Relaxed structures from a DFT study of Sc in place of Al paired with a vacancy of N at the 180° domain wall on (21-30) in wurtzite AlN

They can include metastable forms and reference structures, such as a clean host or a free molecule. Learned potentials proposed many of the starting structures, and made any amorphous part.

The defect with the wall at one place (Al107N107Sc, charge +1), relaxed in r2SCAN+rVV10:
215
Lattice="9.9454 0 0 0 8.2116 0 -0.0002 2.931 27.5021" pbc="T T T"
N 2.636 0.24 0.377
N 7.608 0.242 0.381
Al 4.551 0.253 0.39
Al 9.522 0.253 0.398
N 0.15 1.984 0.72
Al 2.065 1.97 0.727
N 5.121 1.984 0.717
Al 7.036 1.971 0.728
N 2.632 5.527 1.399
Al 4.552 5.53 1.413
N 7.604 5.528 1.401
Al 9.524 5.531 1.416
N 0.164 7.279 1.717
Al 2.049 7.273 1.71
N 5.135 7.279 1.713
Al 7.021 7.273 1.711
N 2.647 2.59 2.392
Al 4.537 2.589 2.391
N 7.62 2.591 2.392
Al 9.51 2.589 2.393
N 0.162 4.341 2.731
Al 2.052 4.346 2.727
N 5.134 4.341 2.729
Al 7.025 4.346 2.727
N 2.643 7.867 3.403
Al 4.539 7.869 3.41
N 7.616 7.867 3.404
Al 9.512 7.869 3.412
N 0.157 1.415 3.744
Al 2.055 1.413 3.747
N 5.13 1.415 3.744
Al 7.027 1.413 3.747
N 2.644 4.931 4.419
Al 4.54 4.931 4.424
N 7.617 4.931 4.42
Al 9.513 4.931 4.424
N 0.158 6.69 4.755
Al 2.056 6.691 4.755
N 5.13 6.69 4.755
Al 7.028 6.691 4.755
N 2.644 2 5.438
Al 4.543 1.999 5.438
N 7.617 2.001 5.438
Al 9.515 2 5.438
N 0.158 3.759 5.773
Al 2.054 3.76 5.769
N 5.13 3.759 5.774
Al 7.027 3.76 5.769
N 2.644 7.276 6.449
Al 4.541 7.278 6.446
N 7.616 7.276 6.449
Al 9.513 7.278 6.445
N 0.157 0.823 6.79
Al 2.053 0.821 6.782
N 5.13 0.823 6.791
Al 7.026 0.821 6.782
N 2.648 4.349 7.463
Al 4.539 4.344 7.466
N 7.62 4.349 7.464
Al 9.511 4.344 7.465
N 0.161 6.1 7.798
Al 2.051 6.102 7.801
N 5.133 6.1 7.802
Al 7.023 6.102 7.8
N 2.65 1.411 8.48
Al 4.536 1.417 8.483
N 7.622 1.412 8.48
Al 9.508 1.417 8.481
N 0.147 3.162 8.79
Al 2.067 3.159 8.779
N 5.118 3.162 8.794
Al 7.038 3.16 8.779
N 2.635 6.705 9.476
Al 4.551 6.72 9.466
N 7.607 6.708 9.473
Al 9.521 6.721 9.46
N 0.151 8.449 9.813
Al 2.065 8.437 9.802
N 5.121 8.45 9.817
Al 7.036 8.438 9.802
Al 0.248 3.771 10.558
N 2.163 3.759 10.567
Al 5.222 3.771 10.563
N 7.135 3.76 10.565
Al 2.737 5.489 10.897
N 4.65 5.502 10.905
Al 7.709 5.49 10.894
N 9.624 5.502 10.892
Al 0.247 9.049 11.582
N 2.167 9.046 11.589
Al 5.222 9.049 11.587
N 7.14 9.046 11.587
Al 2.753 2.579 11.881
N 4.639 2.587 11.905
Al 7.725 2.579 11.88
N 9.611 2.585 11.895
Al 0.267 6.109 12.544
N 2.158 6.109 12.581
Al 5.239 6.108 12.562
N 7.127 6.109 12.574
Al 2.754 7.865 12.9
N 4.643 7.861 12.921
Al 7.723 7.863 12.898
N 9.615 7.856 12.911
Al 0.264 3.174 13.574
N 2.162 3.174 13.595
Al 5.242 3.176 13.586
N 7.137 3.174 13.592
Al 2.755 4.928 13.912
N 4.647 4.934 13.936
Al 7.726 4.932 13.912
N 9.624 4.937 13.902
Al 0.267 8.441 14.588
N 2.165 8.447 14.615
Al 5.243 8.45 14.6
N 7.137 8.447 14.607
Al 2.756 1.994 14.925
N 4.649 1.999 14.95
Al 7.726 1.993 14.928
N 9.626 1.981 14.924
Al 0.26 5.525 15.572
N 2.167 5.517 15.64
Al 5.251 5.529 15.605
N 7.137 5.525 15.615
Al 2.761 7.281 15.954
N 4.652 7.278 15.968
Al 7.729 7.281 15.954
N 9.631 7.278 15.966
Al 0.262 2.567 16.597
Al 5.252 2.567 16.633
N 7.137 2.575 16.637
N 2.17 2.59 16.652
Al 2.816 4.325 16.919
Al 7.714 4.335 16.943
N 9.597 4.31 16.857
N 4.681 4.346 16.989
Al 0.262 7.899 17.646
Al 5.255 7.868 17.645
N 2.169 7.851 17.665
N 7.141 7.869 17.653
Al 2.763 9.625 17.998
N 4.652 9.62 18.001
Al 7.733 9.628 17.995
N 9.636 9.653 17.994
Sc 0.261 4.928 18.675
Al 5.284 4.928 18.677
N 7.199 4.928 18.677
Al 2.815 6.74 19.028
N 4.682 6.683 19.016
Al 7.716 6.723 19.026
N 9.601 6.816 19.043
Al 0.26 10.175 19.719
N 2.169 10.216 19.689
Al 5.255 10.19 19.695
N 7.142 10.194 19.695
N 4.681 3.759 20.029
Al 2.815 3.72 20.082
Al 7.715 3.735 20.065
N 9.599 3.678 20.133
Al 0.263 7.293 20.749
N 2.17 7.263 20.702
Al 5.252 7.277 20.735
N 7.137 7.276 20.724
Al 2.76 9.036 21.069
N 4.65 9.035 21.05
Al 7.732 9.034 21.07
N 9.63 9.033 21.083
N 2.167 4.344 21.715
N 7.137 4.342 21.74
Al 0.261 4.328 21.782
Al 5.251 4.347 21.753
Al 2.76 6.102 22.085
N 4.651 6.102 22.069
Al 7.729 6.101 22.084
N 9.63 6.095 22.073
N 2.166 9.62 22.746
Al 0.264 9.624 22.779
Al 5.241 9.621 22.761
N 7.138 9.623 22.751
Al 2.757 3.164 23.101
N 4.648 3.171 23.082
Al 7.728 3.168 23.105
N 9.625 3.167 23.12
Al 0.264 6.688 23.781
N 2.162 6.685 23.759
Al 5.241 6.69 23.776
N 7.137 6.686 23.764
Al 2.755 8.443 24.112
N 4.649 8.447 24.101
Al 7.726 8.444 24.113
N 9.622 8.444 24.112
Al 0.266 3.756 24.814
N 2.158 3.761 24.774
Al 5.238 3.756 24.796
N 7.127 3.76 24.781
Al 2.754 5.514 25.132
N 4.643 5.512 25.114
Al 7.725 5.513 25.134
N 9.616 5.512 25.122
Al 0.266 9.04 25.819
N 2.153 9.034 25.792
Al 5.24 9.041 25.812
N 7.125 9.034 25.795
Al 2.736 10.782 26.11
N 4.654 10.786 26.107
Al 7.708 10.783 26.113
N 9.629 10.784 26.119
Al 0.249 6.132 26.801
N 2.165 6.118 26.789
Al 5.223 6.131 26.796
N 7.137 6.119 26.792
Al 2.736 7.849 27.132
Al 7.708 7.849 27.134
N 4.649 7.861 27.128
N 9.623 7.861 27.134

The defect with the wall at one place (Al107N107Sc, charge +1), relaxed in r2SCAN+rVV10:
215
Lattice="9.9454 0 0 0 8.2116 0 -0.0002 2.931 27.5021" pbc="T T T"
N 2.651 0.241 0.37
N 7.622 0.24 0.368
Al 4.564 0.252 0.366
Al 9.536 0.252 0.36
N 0.163 1.982 0.694
Al 2.077 1.972 0.696
N 5.134 1.983 0.706
Al 7.047 1.97 0.697
N 2.646 5.528 1.392
Al 4.564 5.53 1.39
N 7.617 5.527 1.39
Al 9.537 5.53 1.384
N 0.175 7.278 1.697
Al 2.06 7.272 1.683
N 5.146 7.279 1.706
Al 7.032 7.271 1.683
Al 9.516 2.59 2.344
N 2.659 2.591 2.379
Al 4.548 2.59 2.362
N 7.627 2.59 2.377
N 0.17 4.336 2.713
Al 2.061 4.345 2.7
N 5.142 4.341 2.722
Al 7.032 4.345 2.701
N 2.648 7.867 3.398
Al 4.546 7.868 3.387
N 7.622 7.866 3.394
Al 9.518 7.866 3.376
N 0.163 1.419 3.701
Al 2.057 1.413 3.708
N 5.136 1.416 3.733
Al 7.032 1.412 3.714
N 2.65 4.927 4.414
Al 4.547 4.929 4.402
N 7.619 4.926 4.411
Al 9.513 4.922 4.389
N 0.161 6.672 4.725
Al 2.056 6.683 4.726
N 5.133 6.689 4.749
Al 7.031 6.686 4.729
N 2.654 2.01 5.424
Al 4.543 2.013 5.403
N 7.616 1.999 5.424
Al 9.514 2.009 5.367
N 0.154 3.76 5.77
Al 2.05 3.764 5.755
N 5.135 3.76 5.772
Al 7.032 3.762 5.759
N 2.653 7.266 6.448
Al 4.543 7.259 6.433
N 7.613 7.277 6.439
Al 9.511 7.256 6.396
N 0.2 0.788 6.644
Al 2.059 0.802 6.703
Al 7.008 0.816 6.742
N 5.097 0.82 6.763
Al 4.541 4.356 7.447
Al 9.512 4.386 7.447
N 2.648 4.345 7.456
N 7.615 4.348 7.466
N 0.151 6.139 7.798
Al 2.045 6.11 7.8
N 5.133 6.109 7.805
Al 7.03 6.112 7.801
Al 4.778 1.411 8.483
N 7.434 1.409 8.482
Sc 9.528 1.409 8.48
Al 2.06 3.238 8.838
N 5.097 3.198 8.829
Al 7.009 3.211 8.832
N 0.197 3.315 8.852
Al 9.513 6.65 9.527
N 2.648 6.676 9.494
Al 4.54 6.668 9.503
N 7.614 6.684 9.505
Al 2.059 8.401 9.904
N 5.097 8.433 9.86
Al 7.009 8.424 9.877
N 0.199 8.36 9.954
N 2.652 3.75 10.529
Al 4.543 3.76 10.547
N 7.614 3.756 10.522
Al 9.512 3.777 10.562
N 0.159 5.514 10.894
Al 2.05 5.515 10.882
N 5.13 5.517 10.863
Al 7.027 5.517 10.878
N 2.653 9.04 11.544
N 7.616 9.03 11.541
Al 4.543 9.038 11.568
Al 9.515 9.019 11.598
N 0.156 2.575 11.881
Al 2.051 2.583 11.895
N 5.136 2.582 11.877
Al 7.032 2.581 11.891
N 2.649 6.104 12.556
Al 4.548 6.103 12.572
N 7.618 6.103 12.56
Al 9.517 6.106 12.59
N 0.164 7.859 12.932
Al 2.055 7.858 12.918
N 5.134 7.863 12.897
Al 7.029 7.859 12.913
N 2.649 3.167 13.57
Al 4.548 3.17 13.584
N 7.622 3.166 13.571
Al 9.518 3.169 13.591
N 0.164 4.924 13.92
Al 2.059 4.924 13.922
N 5.135 4.927 13.911
Al 7.031 4.923 13.921
Al 4.548 8.448 14.608
Al 9.517 8.448 14.626
N 2.658 8.454 14.589
N 7.627 8.453 14.59
N 0.17 1.993 14.93
Al 2.06 1.994 14.943
N 5.142 1.993 14.924
Al 7.031 1.994 14.942
N 2.66 5.516 15.602
Al 4.546 5.521 15.621
N 7.632 5.514 15.602
Al 9.518 5.521 15.628
N 0.158 7.264 15.928
Al 2.078 7.264 15.922
N 5.13 7.266 15.917
Al 7.049 7.262 15.92
N 2.649 2.6 16.599
Al 4.563 2.613 16.605
N 7.621 2.599 16.599
Al 9.535 2.613 16.609
N 0.163 4.341 16.941
Al 2.077 4.33 16.941
N 5.136 4.342 16.937
Al 7.049 4.33 16.941
Al 0.264 7.876 17.707
N 2.178 7.866 17.69
Al 5.234 7.876 17.702
N 7.149 7.864 17.689
Al 2.75 9.595 18.037
N 4.664 9.608 18.027
Al 7.721 9.594 18.037
N 9.636 9.607 18.029
Al 0.261 4.943 18.725
N 2.181 4.941 18.71
Al 5.233 4.942 18.722
N 7.153 4.94 18.709
Al 2.764 6.685 19.021
N 4.65 6.691 19.023
Al 7.736 6.684 19.02
N 9.622 6.69 19.026
Al 0.276 10.213 19.701
N 2.165 10.215 19.701
Al 5.248 10.213 19.7
N 7.138 10.214 19.701
Al 2.761 3.759 20.036
N 4.651 3.753 20.038
Al 7.733 3.758 20.035
N 9.623 3.753 20.039
Al 0.273 7.281 20.721
N 2.169 7.28 20.712
Al 5.246 7.281 20.719
N 7.142 7.28 20.712
Al 2.758 9.037 21.055
N 4.655 9.038 21.052
Al 7.731 9.036 21.055
N 9.628 9.038 21.052
Al 0.272 4.343 21.732
N 2.168 4.344 21.728
Al 5.245 4.343 21.732
N 7.141 4.343 21.727
Al 2.757 6.103 22.063
N 4.655 6.102 22.063
Al 7.729 6.103 22.062
N 9.627 6.101 22.063
Al 0.27 9.623 22.745
N 2.168 9.625 22.746
Al 5.243 9.623 22.745
N 7.141 9.624 22.745
Al 2.759 3.172 23.076
N 4.654 3.171 23.081
Al 7.731 3.172 23.076
N 9.627 3.171 23.08
Al 0.272 6.69 23.751
N 2.169 6.688 23.756
Al 5.244 6.69 23.753
N 7.141 6.688 23.756
Al 2.76 8.445 24.089
N 4.655 8.446 24.097
Al 7.732 8.444 24.088
N 9.628 8.446 24.096
Al 0.274 3.756 24.771
N 2.164 3.762 24.771
Al 5.247 3.756 24.773
N 7.137 3.761 24.77
Al 2.763 5.514 25.106
N 4.652 5.512 25.107
Al 7.734 5.513 25.106
N 9.624 5.512 25.104
Al 0.277 9.041 25.787
N 2.163 9.036 25.787
Al 5.25 9.041 25.789
N 7.135 9.034 25.786
Al 2.747 10.784 26.085
N 4.667 10.786 26.1
Al 7.718 10.783 26.084
N 9.638 10.785 26.096
Al 0.264 6.133 26.765
N 2.179 6.121 26.779
Al 5.234 6.132 26.77
N 7.149 6.118 26.779
Al 7.72 7.848 27.106
Al 2.749 7.851 27.108
N 4.663 7.862 27.122
N 9.635 7.86 27.118

The defect with the wall at one place (Al107N107Sc, charge +1), relaxed in r2SCAN+rVV10:
215
Lattice="9.9454 0 0 0 8.2116 0 -0.0002 2.931 27.5021" pbc="T T T"
N 2.641 0.241 0.374
N 7.614 0.241 0.374
Al 4.556 0.252 0.378
Al 9.528 0.253 0.378
N 0.155 1.983 0.713
Al 2.069 1.971 0.715
N 5.127 1.983 0.714
Al 7.041 1.971 0.715
N 2.639 5.528 1.396
Al 4.558 5.53 1.401
N 7.61 5.528 1.395
Al 9.53 5.53 1.399
N 0.169 7.279 1.708
Al 2.054 7.273 1.697
N 5.141 7.279 1.709
Al 7.027 7.273 1.697
N 2.652 2.59 2.388
Al 4.542 2.588 2.379
N 7.625 2.59 2.388
Al 9.515 2.588 2.378
N 0.167 4.341 2.722
Al 2.058 4.346 2.713
N 5.139 4.341 2.725
Al 7.03 4.346 2.713
N 2.648 7.867 3.4
Al 4.544 7.868 3.398
N 7.621 7.867 3.399
Al 9.517 7.868 3.396
N 0.162 1.413 3.738
Al 2.059 1.412 3.734
N 5.135 1.414 3.741
Al 7.032 1.412 3.734
N 2.65 4.931 4.415
Al 4.545 4.93 4.411
N 7.621 4.931 4.415
Al 9.517 4.931 4.406
N 0.162 6.689 4.75
Al 2.061 6.69 4.743
Al 7.033 6.69 4.743
N 5.135 6.689 4.753
N 2.649 1.999 5.435
Al 4.547 1.998 5.426
N 7.621 1.999 5.434
Al 9.519 1.998 5.422
N 0.163 3.758 5.76
Al 2.058 3.759 5.754
N 5.134 3.758 5.77
Al 7.03 3.758 5.754
N 2.648 7.274 6.448
Al 4.546 7.276 6.436
N 7.62 7.274 6.446
Al 9.517 7.277 6.431
N 0.161 0.822 6.784
Al 2.056 0.819 6.769
N 5.134 0.822 6.789
Al 7.031 0.82 6.772
Al 9.513 4.344 7.438
N 2.654 4.349 7.46
Al 4.544 4.343 7.455
N 7.623 4.347 7.457
N 0.164 6.094 7.791
Al 2.053 6.099 7.79
N 5.136 6.099 7.801
Al 7.026 6.1 7.791
N 2.655 1.409 8.48
Al 4.542 1.414 8.474
N 7.626 1.411 8.481
Al 9.512 1.415 8.468
N 0.16 3.164 8.762
Al 2.07 3.156 8.758
N 5.116 3.162 8.794
Al 7.039 3.16 8.767
Al 9.522 6.711 9.447
N 2.637 6.698 9.477
Al 4.553 6.715 9.461
N 7.61 6.703 9.472
N 0.164 8.432 9.792
Al 2.067 8.428 9.785
N 5.118 8.447 9.818
Al 7.036 8.433 9.795
Al 0.232 3.778 10.513
N 2.157 3.756 10.578
Al 5.236 3.784 10.552
N 7.133 3.77 10.557
Al 2.74 5.491 10.9
N 4.648 5.502 10.91
Al 7.711 5.496 10.9
N 9.631 5.506 10.905
Al 0.231 9.028 11.549
N 2.164 9.048 11.597
Al 5.234 9.028 11.591
N 7.136 9.034 11.587
Al 2.817 2.55 11.805
N 9.575 2.549 11.769
N 4.665 2.586 11.908
Al 7.707 2.571 11.856
Al 0.258 6.141 12.564
N 2.157 6.093 12.589
Al 5.248 6.11 12.564
N 7.129 6.115 12.577
Al 2.755 7.865 12.917
N 4.639 7.857 12.926
Al 7.726 7.869 12.916
N 9.622 7.888 12.919
Sc 0.259 3.171 13.588
Al 5.276 3.172 13.601
N 7.188 3.17 13.594
N 4.674 4.926 13.938
Al 7.709 4.962 13.948
Al 2.805 4.972 13.952
N 9.595 5.055 13.962
Al 0.256 8.418 14.642
Al 5.25 8.431 14.62
N 7.136 8.436 14.618
N 2.163 8.459 14.611
N 4.675 2 14.948
N 9.597 1.924 15.047
Al 2.806 1.967 15
Al 7.71 1.979 14.982
N 2.165 5.507 15.625
N 7.133 5.518 15.643
Al 0.259 5.535 15.668
Al 5.247 5.518 15.655
Al 2.755 7.279 15.988
N 4.646 7.276 15.971
Al 7.728 7.276 15.991
N 9.626 7.275 16.002
N 2.164 2.586 16.638
Al 0.258 2.571 16.7
Al 5.248 2.589 16.673
N 7.135 2.583 16.66
Al 2.757 4.345 17.005
N 4.648 4.343 16.989
Al 7.726 4.343 17.003
N 9.626 4.338 16.993
Al 0.264 7.866 17.696
N 2.163 7.862 17.665
Al 5.24 7.863 17.679
N 7.136 7.864 17.67
Al 2.755 9.617 18.024
N 4.647 9.623 18.003
Al 7.725 9.62 18.026
N 9.623 9.62 18.037
Al 0.263 4.93 18.701
N 2.161 4.93 18.679
Al 5.24 4.931 18.696
N 7.136 4.93 18.683
Al 2.752 6.689 19.035
N 4.648 6.69 19.02
Al 7.723 6.689 19.035
N 9.621 6.687 19.029
Al 0.264 10.21 19.729
N 2.162 10.211 19.698
Al 5.237 10.21 19.712
N 7.132 10.21 19.703
Al 2.751 3.758 20.048
N 4.647 3.757 20.035
Al 7.723 3.757 20.049
N 9.62 3.757 20.042
Al 0.262 7.276 20.73
N 2.161 7.277 20.714
Al 5.237 7.277 20.724
N 7.133 7.277 20.716
Al 2.75 9.035 21.064
N 4.646 9.036 21.052
Al 7.721 9.035 21.066
N 9.619 9.034 21.063
Al 0.262 4.345 21.742
N 2.16 4.345 21.728
Al 5.235 4.344 21.738
N 7.132 4.345 21.73
Al 2.749 6.103 22.076
N 4.646 6.102 22.067
Al 7.721 6.103 22.077
N 9.618 6.102 22.071
N 2.16 9.623 22.747
N 7.132 9.623 22.749
Al 0.261 9.622 22.761
Al 5.234 9.623 22.756
Al 2.75 3.172 23.087
N 4.646 3.171 23.082
Al 7.722 3.171 23.088
N 9.619 3.171 23.085
Al 0.262 6.69 23.768
N 2.16 6.688 23.761
Al 5.235 6.69 23.765
N 7.132 6.688 23.762
Al 2.751 8.445 24.101
N 4.647 8.447 24.1
Al 7.723 8.445 24.102
N 9.619 8.446 24.104
Al 0.265 3.756 24.785
N 2.156 3.761 24.773
Al 5.237 3.756 24.783
N 7.128 3.761 24.774
Al 2.753 5.514 25.121
N 4.643 5.512 25.112
Al 7.725 5.513 25.121
N 9.615 5.511 25.114
Al 0.268 9.041 25.803
N 2.154 9.035 25.791
Al 5.24 9.041 25.801
N 7.126 9.035 25.791
Al 2.737 10.784 26.098
N 4.657 10.786 26.103
Al 7.71 10.784 26.098
N 9.629 10.786 26.104
Al 0.253 6.131 26.785
N 2.168 6.119 26.787
Al 5.226 6.131 26.785
N 7.14 6.119 26.787
Al 2.74 7.85 27.12
Al 7.712 7.849 27.12
N 4.654 7.861 27.125
N 9.626 7.86 27.125

The defect with the wall at one place (Al107N107Sc, charge +1), relaxed in r2SCAN+rVV10:
215
Lattice="9.9454 0 0 0 8.2116 0 -0.0002 2.931 27.5021" pbc="T T T"
N 2.641 0.242 0.374
N 7.614 0.242 0.374
Al 4.555 0.253 0.379
Al 9.528 0.253 0.379
N 0.154 1.983 0.712
Al 2.069 1.972 0.714
N 5.126 1.984 0.713
Al 7.041 1.972 0.714
N 2.638 5.528 1.396
Al 4.558 5.53 1.401
N 7.61 5.529 1.395
Al 9.53 5.531 1.4
N 0.169 7.279 1.708
Al 2.054 7.273 1.698
N 5.141 7.279 1.709
Al 7.027 7.273 1.697
N 2.652 2.591 2.387
Al 4.542 2.589 2.378
N 7.625 2.591 2.386
Al 9.515 2.589 2.377
N 0.167 4.342 2.723
Al 2.058 4.347 2.715
N 5.139 4.342 2.726
Al 7.03 4.347 2.714
N 2.648 7.868 3.399
Al 4.544 7.869 3.398
N 7.621 7.868 3.398
Al 9.517 7.869 3.397
N 0.163 1.415 3.736
Al 2.059 1.413 3.732
N 5.135 1.415 3.738
Al 7.032 1.413 3.732
N 2.649 4.932 4.417
Al 4.545 4.933 4.412
N 7.621 4.933 4.415
Al 9.517 4.933 4.407
Al 2.061 6.692 4.744
Al 7.033 6.692 4.743
N 0.162 6.691 4.751
N 5.135 6.692 4.754
N 2.649 2.001 5.431
Al 4.546 2 5.423
N 7.621 2.001 5.43
Al 9.518 1.999 5.419
N 0.164 3.757 5.76
Al 2.06 3.759 5.759
N 5.134 3.759 5.769
Al 7.031 3.76 5.756
N 2.648 7.279 6.449
Al 4.547 7.279 6.439
N 7.62 7.28 6.446
Al 9.519 7.279 6.436
N 0.161 0.827 6.78
Al 2.057 0.826 6.769
N 5.135 0.828 6.785
Al 7.031 0.827 6.77
Al 4.544 4.348 7.449
Al 9.516 4.347 7.434
N 2.648 4.343 7.465
N 7.619 4.345 7.457
N 0.16 6.099 7.796
Al 2.055 6.1 7.784
N 5.132 6.104 7.804
Al 7.028 6.102 7.783
N 2.652 1.417 8.475
Al 4.543 1.412 8.469
N 7.624 1.418 8.476
Al 9.516 1.411 8.465
N 0.166 3.172 8.793
Al 2.053 3.167 8.802
N 5.133 3.168 8.813
Al 7.021 3.171 8.797
N 2.653 6.684 9.496
Al 4.539 6.698 9.489
N 7.625 6.694 9.489
Al 9.511 6.692 9.478
N 0.163 8.428 9.787
Al 2.075 8.434 9.777
N 5.115 8.445 9.81
Al 7.038 8.441 9.785
Al 9.499 3.8 10.428
N 2.649 3.767 10.497
Al 4.575 3.797 10.473
N 7.588 3.786 10.477
N 0.15 5.516 10.83
Al 2.064 5.499 10.81
N 5.121 5.525 10.833
Al 7.036 5.519 10.811
Al 0.244 9.029 11.544
N 2.167 9.037 11.591
Al 5.232 9.036 11.581
N 7.134 9.033 11.58
N 9.609 2.539 11.799
Al 2.791 2.535 11.881
N 4.675 2.574 11.931
Al 7.7 2.555 11.885
Al 0.237 6.15 12.595
N 2.169 6.096 12.606
Al 5.235 6.121 12.601
N 7.142 6.121 12.599
Al 2.759 7.855 12.908
N 4.638 7.862 12.924
Al 7.729 7.866 12.909
N 9.619 7.894 12.916
Sc 0.265 3.175 13.592
Al 5.281 3.17 13.595
N 7.187 3.173 13.598
N 4.669 4.919 13.939
Al 2.808 4.979 13.94
Al 7.71 4.965 13.942
N 9.587 5.054 13.966
Al 0.255 8.419 14.641
Al 5.252 8.434 14.618
N 7.137 8.438 14.614
N 2.163 8.452 14.607
Al 2.813 1.947 15.011
N 4.677 2 14.951
Al 7.712 1.977 14.985
N 9.596 1.922 15.051
N 2.164 5.496 15.619
N 7.132 5.515 15.644
Al 0.258 5.532 15.671
Al 5.248 5.515 15.658
Al 2.754 7.271 15.985
N 4.645 7.273 15.968
Al 7.726 7.274 15.987
N 9.626 7.272 16.001
N 2.163 2.582 16.636
Al 0.256 2.568 16.701
Al 5.249 2.587 16.675
N 7.135 2.582 16.661
Al 2.756 4.34 17.004
N 4.647 4.341 16.99
Al 7.725 4.341 17.004
N 9.626 4.335 16.994
Al 0.263 7.863 17.696
N 2.163 7.857 17.662
Al 5.239 7.86 17.678
N 7.135 7.862 17.668
Al 2.754 9.612 18.025
N 4.646 9.62 18.003
Al 7.725 9.618 18.027
N 9.623 9.616 18.039
Al 0.262 4.928 18.702
N 2.161 4.927 18.678
Al 5.239 4.929 18.697
N 7.136 4.928 18.684
Al 2.751 6.685 19.034
N 4.647 6.688 19.019
Al 7.723 6.688 19.035
N 9.62 6.685 19.029
Al 0.264 10.208 19.73
N 2.162 10.208 19.698
Al 5.236 10.207 19.713
N 7.131 10.207 19.704
Al 2.751 3.756 20.048
N 4.647 3.755 20.035
Al 7.722 3.755 20.05
N 9.62 3.755 20.043
Al 0.262 7.274 20.731
N 2.16 7.275 20.713
Al 5.236 7.275 20.724
N 7.133 7.275 20.715
Al 2.75 9.033 21.065
N 4.646 9.034 21.053
Al 7.721 9.033 21.067
N 9.619 9.032 21.064
Al 0.262 4.343 21.743
N 2.159 4.343 21.728
Al 5.235 4.342 21.739
N 7.132 4.343 21.73
Al 2.749 6.101 22.076
N 4.646 6.101 22.066
Al 7.721 6.101 22.077
N 9.618 6.1 22.071
N 2.16 9.622 22.747
N 7.131 9.622 22.75
Al 0.261 9.621 22.762
Al 5.233 9.621 22.756
Al 2.75 3.17 23.087
N 4.645 3.17 23.082
Al 7.722 3.17 23.088
N 9.618 3.17 23.085
Al 0.262 6.689 23.768
N 2.159 6.687 23.76
Al 5.235 6.689 23.765
N 7.132 6.687 23.761
Al 2.751 8.444 24.102
N 4.646 8.446 24.101
Al 7.723 8.444 24.103
N 9.619 8.445 24.105
Al 0.264 3.756 24.786
N 2.155 3.76 24.773
Al 5.237 3.755 24.784
N 7.128 3.76 24.774
Al 2.752 5.513 25.121
N 4.642 5.511 25.112
Al 7.725 5.513 25.121
N 9.615 5.511 25.114
Al 0.268 9.041 25.804
N 2.153 9.035 25.791
Al 5.24 9.041 25.802
N 7.126 9.035 25.791
Al 2.737 10.784 26.098
N 4.656 10.786 26.103
Al 7.709 10.784 26.099
N 9.629 10.785 26.104
Al 0.253 6.131 26.785
N 2.168 6.119 26.786
Al 5.225 6.131 26.784
N 7.14 6.119 26.786
Al 2.739 7.85 27.121
Al 7.712 7.849 27.121
N 4.653 7.861 27.125
N 9.626 7.86 27.126
